Relaxed structures from a DFT study of CH3CH2O adsorbed on Mo(110) precovered with 2.7 CH2CHCH2 per nm²

They can include metastable forms and reference structures, such as a clean host or a free molecule. Learned potentials proposed many of the starting structures, and made any amorphous part.

A slab (C11H20Mo64O), relaxed in rev-vdW-DF2 with the first 32 atoms held:
96
Lattice="10.9074 0 0 -3.6358 10.2836 0 0 0 25" pbc="T T F"
Mo 0 0 6
Mo 2.727 0 6
Mo 5.454 0 6
Mo 8.181 0 6
Mo -0.909 2.571 6
Mo 1.818 2.571 6
Mo 4.545 2.571 6
Mo 7.272 2.571 6
Mo -1.818 5.142 6
Mo 0.909 5.142 6
Mo 3.636 5.142 6
Mo 6.363 5.142 6
Mo -2.727 7.713 6
Mo 0 7.713 6
Mo 2.727 7.713 6
Mo 5.454 7.713 6
Mo 0.909 1.285 8.226
Mo 3.636 1.285 8.226
Mo 6.363 1.285 8.226
Mo 9.089 1.285 8.226
Mo 0 3.856 8.226
Mo 2.727 3.856 8.226
Mo 5.454 3.856 8.226
Mo 8.181 3.856 8.226
Mo -0.909 6.427 8.226
Mo 1.818 6.427 8.226
Mo 4.545 6.427 8.226
Mo 7.272 6.427 8.226
Mo -1.818 8.998 8.226
Mo 0.909 8.998 8.226
Mo 3.636 8.998 8.226
Mo 6.363 8.998 8.226
Mo 1.823 2.553 10.443
Mo 4.551 2.567 10.444
Mo 3.635 5.122 10.447
Mo -2.705 7.71 10.448
Mo 5.465 7.721 10.448
Mo 0.001 0.003 10.486
Mo 2.735 0.006 10.474
Mo 5.449 -0.001 10.483
Mo 7.266 2.554 10.45
Mo 9.987 2.586 10.472
Mo -1.814 5.148 10.501
Mo 0.905 5.138 10.475
Mo 6.362 5.15 10.462
Mo -0.016 7.735 10.46
Mo 2.723 7.703 10.457
Mo 4.528 10.279 10.47
Mo 3.631 1.301 12.64
Mo 0.883 1.352 12.604
Mo 0.09 3.796 12.636
Mo 2.735 3.903 12.638
Mo 5.558 3.864 12.608
Mo 8.23 3.885 12.649
Mo 1.798 6.454 12.577
Mo 7.19 6.463 12.626
Mo 6.384 8.949 12.587
Mo 3.629 9.017 12.634
Mo 9.05 1.238 12.741
Mo 6.317 1.377 12.654
Mo -0.957 6.412 12.673
Mo 4.515 6.426 12.695
Mo 0.949 8.927 12.65
Mo -1.805 9.006 12.742
O -1.201 4.686 14.098
C 2.164 0.497 14.37
C 3.108 5.577 14.367
C 5.114 9.772 14.373
C 5.591 5.451 14.466
H 3.178 0.981 14.642
C 7.694 1.704 14.592
H 2.993 4.463 14.641
C -0.505 8.509 14.584
H 4.103 9.274 14.63
H 6.691 1.187 14.746
H 5.548 4.331 14.682
H 0.533 8.956 14.74
H 1.361 1.174 14.776
H 2.227 6.127 14.783
C 4.369 6.171 14.827
H 5.92 9.108 14.785
C 8.833 0.858 14.887
H 6.523 5.861 14.917
C -1.6 9.414 14.88
H 7.662 2.682 15.09
H -0.544 7.533 15.089
C -1.261 4.616 15.54
H 9.593 1.135 15.624
H 4.374 6.984 15.559
H -2.38 9.157 15.601
H 9.278 3.613 15.808
H 0.821 4.123 15.827
H 8.898 5.36 15.867
H 0.462 5.867 15.983
C 0.084 4.856 16.191
H -0.014 4.746 17.282

A slab (C11H20Mo64O), relaxed in rev-vdW-DF2 with the first 32 atoms held:
96
Lattice="10.9074 0 0 -3.6358 10.2836 0 0 0 25" pbc="T T F"
Mo 0 0 6
Mo 2.727 0 6
Mo 5.454 0 6
Mo 8.181 0 6
Mo -0.909 2.571 6
Mo 1.818 2.571 6
Mo 4.545 2.571 6
Mo 7.272 2.571 6
Mo -1.818 5.142 6
Mo 0.909 5.142 6
Mo 3.636 5.142 6
Mo 6.363 5.142 6
Mo -2.727 7.713 6
Mo 0 7.713 6
Mo 2.727 7.713 6
Mo 5.454 7.713 6
Mo 0.909 1.285 8.226
Mo 3.636 1.285 8.226
Mo 6.363 1.285 8.226
Mo 9.089 1.285 8.226
Mo 0 3.856 8.226
Mo 2.727 3.856 8.226
Mo 5.454 3.856 8.226
Mo 8.181 3.856 8.226
Mo -0.909 6.427 8.226
Mo 1.818 6.427 8.226
Mo 4.545 6.427 8.226
Mo 7.272 6.427 8.226
Mo -1.818 8.998 8.226
Mo 0.909 8.998 8.226
Mo 3.636 8.998 8.226
Mo 6.363 8.998 8.226
Mo 1.814 2.562 10.448
Mo -2.713 7.698 10.44
Mo 5.458 7.723 10.437
Mo 0.007 0.004 10.489
Mo 2.734 0.021 10.457
Mo 5.443 0 10.473
Mo 8.161 -0.001 10.456
Mo -0.911 2.588 10.482
Mo 4.536 2.577 10.457
Mo 7.265 2.557 10.453
Mo -1.808 5.145 10.5
Mo 0.899 5.149 10.488
Mo 3.628 5.131 10.451
Mo 6.356 5.152 10.467
Mo -0.022 7.735 10.472
Mo 2.725 7.697 10.453
Mo 0.865 1.333 12.618
Mo 3.596 1.308 12.628
Mo 6.332 1.393 12.639
Mo 0.068 3.8 12.634
Mo 2.721 3.897 12.643
Mo 5.551 3.86 12.614
Mo 8.214 3.901 12.641
Mo 1.751 6.486 12.604
Mo 7.182 6.465 12.591
Mo 0.965 9.022 12.608
Mo 3.635 9.029 12.621
Mo 6.372 8.967 12.573
Mo 9.05 1.238 12.741
Mo 4.501 6.422 12.704
Mo -1.849 8.978 12.745
Mo -0.892 6.466 12.758
O -1.225 4.665 14.104
C 3.079 5.582 14.363
C 5.12 9.775 14.369
C -0.27 9.873 14.367
C 5.555 5.438 14.496
C 7.682 1.692 14.591
H 2.957 4.468 14.635
H 4.111 9.27 14.62
H 6.686 1.159 14.732
H 5.497 4.319 14.701
C -1.56 7.776 14.71
H 0.669 9.291 14.686
H 3.477 0.64 14.758
H 2.193 6.134 14.772
C 4.337 6.166 14.839
H 5.932 9.115 14.779
C 8.829 0.859 14.889
H -0.576 7.285 14.918
C -1.504 9.231 14.866
H 6.481 5.834 14.955
H 7.63 2.669 15.087
H -2.395 7.296 15.233
C -1.25 4.488 15.54
H 9.582 1.136 15.632
H 4.339 6.989 15.558
H -2.152 9.751 15.576
H 9.323 3.459 15.735
H 0.845 4.023 15.757
H 8.896 5.18 15.942
H 0.453 5.744 16.048
C 0.1 4.712 16.184
H 0.019 4.516 17.264

A slab (C11H20Mo64O), relaxed in rev-vdW-DF2 with the first 32 atoms held:
96
Lattice="10.9074 0 0 -3.6358 10.2836 0 0 0 25" pbc="T T F"
Mo 0 0 6
Mo 2.727 0 6
Mo 5.454 0 6
Mo 8.181 0 6
Mo -0.909 2.571 6
Mo 1.818 2.571 6
Mo 4.545 2.571 6
Mo 7.272 2.571 6
Mo -1.818 5.142 6
Mo 0.909 5.142 6
Mo 3.636 5.142 6
Mo 6.363 5.142 6
Mo -2.727 7.713 6
Mo 0 7.713 6
Mo 2.727 7.713 6
Mo 5.454 7.713 6
Mo 0.909 1.285 8.226
Mo 3.636 1.285 8.226
Mo 6.363 1.285 8.226
Mo 9.089 1.285 8.226
Mo 0 3.856 8.226
Mo 2.727 3.856 8.226
Mo 5.454 3.856 8.226
Mo 8.181 3.856 8.226
Mo -0.909 6.427 8.226
Mo 1.818 6.427 8.226
Mo 4.545 6.427 8.226
Mo 7.272 6.427 8.226
Mo -1.818 8.998 8.226
Mo 0.909 8.998 8.226
Mo 3.636 8.998 8.226
Mo 6.363 8.998 8.226
Mo -2.718 7.718 10.446
Mo 2.71 0.016 10.475
Mo 5.441 0.003 10.478
Mo 8.161 0.001 10.482
Mo 10.89 0.007 10.465
Mo 1.812 2.579 10.458
Mo 4.556 2.554 10.45
Mo 7.267 2.583 10.45
Mo 9.998 2.553 10.454
Mo 0.895 5.145 10.475
Mo 6.354 5.15 10.481
Mo -1.821 5.151 10.467
Mo 3.634 5.16 10.481
Mo 0.014 7.698 10.455
Mo 2.719 7.731 10.456
Mo 5.448 7.7 10.458
Mo 3.608 1.387 12.642
Mo 9.062 1.377 12.648
Mo 2.741 3.819 12.575
Mo 0.003 3.889 12.613
Mo 8.246 3.85 12.588
Mo 7.284 6.395 12.645
Mo 4.483 6.487 12.635
Mo -1.789 8.985 12.584
Mo 0.924 9.043 12.609
Mo 3.689 8.962 12.612
Mo 6.379 9.015 12.62
Mo 6.371 1.313 12.743
Mo 5.482 3.876 12.658
Mo 1.801 6.396 12.743
Mo -0.987 6.52 12.667
Mo 0.874 1.244 12.76
O 5.778 5.593 14.078
C 1.5 4.642 14.36
C -3.036 9.758 14.374
C 2.419 9.876 14.377
C -0.537 1.634 14.64
C 5.074 1.855 14.572
H 0.476 4.192 14.612
C 0.438 6.834 14.61
H 6.868 9.226 14.61
H 1.388 9.456 14.625
H 9.397 1.05 14.728
H 4.046 1.383 14.724
H -0.554 6.288 14.739
H 2.29 3.956 14.772
H -2.222 9.11 14.793
H 3.2 9.187 14.798
C 0.628 0.833 14.916
C 6.183 0.966 14.879
C 1.587 6.005 14.889
H 5.083 2.831 15.079
H 0.387 7.796 15.13
H -0.621 2.586 15.172
C 5.719 5.66 15.518
H 6.956 1.231 15.604
H 2.347 6.282 15.625
H 1.377 1.129 15.655
H 7.059 3.981 15.821
H 4.796 5.141 15.836
H 7.858 5.574 15.821
H 5.63 6.726 15.793
C 6.953 5.032 16.136
H 6.883 5.064 17.234

A slab (C11H20Mo64O), relaxed in rev-vdW-DF2 with the first 32 atoms held:
96
Lattice="10.9074 0 0 -3.6358 10.2836 0 0 0 25" pbc="T T F"
Mo 0 0 6
Mo 2.727 0 6
Mo 5.454 0 6
Mo 8.181 0 6
Mo -0.909 2.571 6
Mo 1.818 2.571 6
Mo 4.545 2.571 6
Mo 7.272 2.571 6
Mo -1.818 5.142 6
Mo 0.909 5.142 6
Mo 3.636 5.142 6
Mo 6.363 5.142 6
Mo -2.727 7.713 6
Mo 0 7.713 6
Mo 2.727 7.713 6
Mo 5.454 7.713 6
Mo 0.909 1.285 8.226
Mo 3.636 1.285 8.226
Mo 6.363 1.285 8.226
Mo 9.089 1.285 8.226
Mo 0 3.856 8.226
Mo 2.727 3.856 8.226
Mo 5.454 3.856 8.226
Mo 8.181 3.856 8.226
Mo -0.909 6.427 8.226
Mo 1.818 6.427 8.226
Mo 4.545 6.427 8.226
Mo 7.272 6.427 8.226
Mo -1.818 8.998 8.226
Mo 0.909 8.998 8.226
Mo 3.636 8.998 8.226
Mo 6.363 8.998 8.226
Mo 4.548 2.564 10.44
Mo 3.646 5.121 10.439
Mo 9.084 5.148 10.447
Mo -2.713 7.695 10.445
Mo 2.732 7.701 10.45
Mo 2.733 0.005 10.469
Mo 5.457 0.003 10.47
Mo -0.908 2.579 10.456
Mo 1.822 2.553 10.495
Mo 7.275 2.567 10.468
Mo 0.918 5.128 10.478
Mo 6.357 5.155 10.468
Mo -0.009 7.718 10.46
Mo 5.471 7.726 10.458
Mo -3.631 10.282 10.489
Mo 4.531 10.279 10.463
Mo 6.311 1.383 12.64
Mo 8.244 3.811 12.612
Mo -0.052 3.92 12.603
Mo 5.448 3.871 12.623
Mo -0.88 6.425 12.626
Mo 1.853 6.437 12.586
Mo 7.274 6.39 12.62
Mo 0.981 8.905 12.617
Mo 6.398 8.948 12.594
Mo 3.653 9.031 12.64
Mo 3.676 1.238 12.661
Mo 9.111 1.233 12.723
Mo 0.909 1.332 12.673
Mo 2.767 3.829 12.692
Mo 4.544 6.439 12.687
Mo -1.829 9.038 12.721
O 1.144 3.143 14.154
C 2.232 0.314 14.412
C 3.16 5.686 14.445
C -0.515 8.278 14.447
C 5.101 9.849 14.383
C 7.804 1.871 14.504
C 5.638 5.505 14.458
H 4.074 9.391 14.642
H 3.258 0.78 14.662
H 6.759 1.457 14.706
H 5.562 4.392 14.701
H 3.114 4.595 14.725
H 0.543 8.661 14.657
C 4.45 6.283 14.826
H 5.886 9.175 14.815
C 8.881 0.948 14.857
H 1.451 0.952 14.869
H 6.598 5.888 14.873
H 2.286 6.224 14.883
H -0.599 7.26 14.887
C -1.56 9.21 14.855
H 7.876 2.876 14.966
C 0.775 3.516 15.507
H 0.767 4.619 15.549
H 4.504 7.122 15.523
H 9.634 1.201 15.608
H -2.324 8.936 15.587
H -0.263 3.178 15.669
H 2.76 3.165 16.328
C 1.708 2.952 16.566
H 1.599 1.867 16.693
H 1.474 3.428 17.531
